Relaxed structures from a DFT study of N on O's site next to a vacancy of O in Y2O3 (Ia-3)

They can include metastable forms and reference structures, such as a clean host or a free molecule. Learned potentials proposed many of the starting structures, and made any amorphous part.

A periodic cell (NO94Y64, charge -1), relaxed in r2SCAN:
159
Lattice="0 -10.6089 -10.6089 10.6089 0 10.6089 -10.6089 -10.6089 0" pbc="T T T"
O -1.603 -11.882 -9.451
O -4.134 -14.317 -9.346
O -6.542 -17.096 -9.035
Y -4.943 -15.938 -7.971
Y -2.659 -13.266 -7.952
Y -0.341 -10.608 -7.956
Y -7.934 -18.538 -7.94
O -3.979 -11.76 -6.914
O 1.283 -9.447 -6.916
O -6.456 -19.615 -6.573
O -4.125 -17.542 -6.59
O -1.142 -12.222 -6.579
O -3.713 -14.659 -6.495
O -1.604 -9.338 -6.464
O -9.019 -17.199 -6.44
Y -5.31 -13.226 -5.608
Y -0.004 -7.961 -5.65
Y -2.661 -16.257 -5.313
Y -7.995 -15.614 -5.259
Y -2.643 -10.954 -5.305
Y 2.653 -10.262 -5.306
Y -5.31 -18.55 -4.964
Y 0.001 -13.265 -4.96
O 1.612 -11.886 -4.153
O -3.69 -9.33 -4.152
O -3.698 -19.939 -4.147
O -6.927 -17.2 -4.117
O -1.615 -14.638 -4.15
O -1.17 -17.516 -4.029
O -6.475 -14.328 -4.018
O -4.122 -12.206 -4.008
O 1.159 -9.005 -4.031
O -1.159 -6.912 -4.031
O -4.035 -17.07 -3.697
O 1.272 -14.76 -3.699
O -9.349 -14.728 -3.666
O -1.265 -11.774 -3.693
O 4.031 -9.449 -3.698
Y -0.347 -15.918 -2.651
Y 2.652 -13.263 -2.656
Y -7.955 -13.245 -2.661
Y -4.962 -10.604 -2.66
Y 0.347 -10.611 -2.656
Y 5.649 -10.607 -2.653
Y -2.653 -7.956 -2.658
Y -0.348 -5.3 -2.651
Y -2.656 -18.564 -2.649
Y -5.654 -15.915 -2.647
Y -2.65 -13.261 -2.648
Y 2.654 -7.964 -2.642
O -1.283 -20.049 -1.597
O 1.273 -17.065 -1.6
O -4.032 -14.755 -1.605
O -6.575 -11.76 -1.601
O 4.028 -11.769 -1.63
O -1.274 -9.451 -1.615
O 1.273 -6.463 -1.61
O -1.165 -14.311 -1.277
O -9.446 -12.211 -1.257
O 1.155 -12.222 -1.289
O -4.138 -9.005 -1.283
O 6.456 -8.999 -1.274
O 4.142 -6.918 -1.263
O -1.161 -3.692 -1.273
O -1.61 -17.186 -1.154
O -6.915 -14.636 -1.152
O 3.696 -14.64 -1.171
O -3.695 -11.885 -1.154
O 6.91 -11.883 -1.158
O 1.601 -9.335 -1.163
O -1.606 -6.579 -1.164
Y 0.005 -18.561 -0.336
Y -5.306 -13.26 -0.344
Y 5.296 -13.265 -0.34
Y 0 -7.956 -0.348
Y 2.658 -16.245 0.012
Y -2.656 -15.57 0.005
Y -7.957 -10.95 0.006
Y 2.654 -10.952 -0.006
Y -2.651 -10.267 -0.004
Y 7.949 -10.263 0.01
Y 2.653 -5.651 0.003
Y -2.649 -4.958 -0.004
Y -0.007 -13.261 0.335
Y -5.303 -7.965 0.333
Y 0.002 -2.651 0.348
Y 5.299 -7.972 0.363
O 1.561 -14.643 1.123
O -3.68 -6.593 1.144
O 4.127 -12.207 1.229
O -1.624 -11.884 1.163
O -6.91 -9.336 1.168
O 3.681 -9.334 1.158
O 6.911 -6.577 1.163
O 1.612 -4.03 1.162
O 1.178 -17.525 1.285
O -4.151 -14.304 1.277
O -6.462 -12.218 1.278
O -1.154 -9.005 1.268
O 9.455 -8.997 1.279
O 1.153 -6.909 1.271
O -1.286 -14.756 1.614
O 1.249 -11.753 1.575
O -4.027 -9.457 1.604
O 6.585 -9.445 1.608
O 4.028 -6.461 1.614
O -1.268 -4.15 1.604
O 1.278 -1.161 1.617
Y -2.643 -7.962 2.648
Y 0.357 -15.904 2.652
Y -2.652 -13.261 2.654
Y 2.633 -13.196 2.664
Y 4.935 -10.657 2.695
Y -5.649 -10.607 2.652
Y -0.345 -10.607 2.652
Y 2.65 -7.969 2.657
Y 7.951 -7.963 2.654
Y 0.346 -5.307 2.653
Y 5.649 -5.308 2.654
Y 2.653 -2.653 2.653
O -4.031 -11.768 3.698
O 1.258 -9.44 3.693
O -1.272 -6.464 3.694
O 9.334 -6.464 3.693
O 4.031 -4.145 3.695
O 1.169 -14.331 4.042
O -1.157 -12.218 4.031
O 4.141 -8.963 4.029
O 6.467 -6.908 4.033
O 1.162 -3.697 4.03
O -1.612 -9.336 4.145
O 1.605 -6.575 4.148
O 6.911 -4.029 4.148
O 3.696 -1.275 4.146
N 3.696 -11.939 4.164
Y 0.005 -7.962 4.966
Y 5.304 -2.652 4.959
Y -2.654 -10.951 5.306
Y 2.674 -10.304 5.285
Y 7.961 -5.648 5.301
Y 2.651 -4.961 5.302
Y 5.296 -7.958 5.648
Y 0.012 -13.251 5.654
O 1.568 -11.866 6.509
O 3.693 -6.573 6.463
O 9.001 -4.026 6.462
O 1.133 -8.981 6.602
O 4.145 -3.696 6.574
O 6.46 -1.608 6.577
O -1.288 -11.76 6.918
O 4.034 -9.438 6.927
O 6.581 -6.46 6.912
Y 0.339 -10.601 7.965
Y 2.646 -7.958 7.951
Y 4.958 -5.307 7.955
Y 7.954 -2.65 7.956
O 6.581 -4.149 8.993
O 4.149 -6.915 9.325
O 1.609 -9.33 9.462
